Relaxed point defects in Al13Pd7 (Cm)

Each is one defect in a periodic cell, named by the atoms that it adds and removes. Nearby atoms may have rearranged, and its site needn't be the most stable one. Unless it was free, the lattice is the bulk crystal's, which may come from another functional.

One interstitial He atom (Al13HePd7), relaxed in r2SCAN with the lattice free:
21
Lattice="-10.2852 0.0183 0.0227 15.4202 4.2522 -0.0371 15.4442 -0.0222 -7.4416" pbc="T T T"
Al 25.717 4.195 -7.4
Al 17.343 2.205 -6.267
Al 12.188 1.957 -6.21
Pd 14.738 1.99 -6.088
Pd 19.875 2.137 -6.094
Al 23.964 4.164 -4.999
Pd 16.249 4.205 -4.912
Al 18.71 4.223 -4.887
Al 21.349 4.204 -4.927
He 7.627 2.033 -3.68
Al 10.315 1.99 -3.607
Al 15.257 2.141 -3.611
Pd 14.605 4.206 -2.456
Pd 19.868 4.189 -2.539
Al 17.276 4.216 -2.399
Al 12.155 4.17 -2.21
Al 3.384 2.017 -1.17
Pd 0.842 2.064 -1.15
Pd 5.989 2.092 -1.16
Al 8.519 2.128 -1.163
Al 4.984 4.208 -0.043
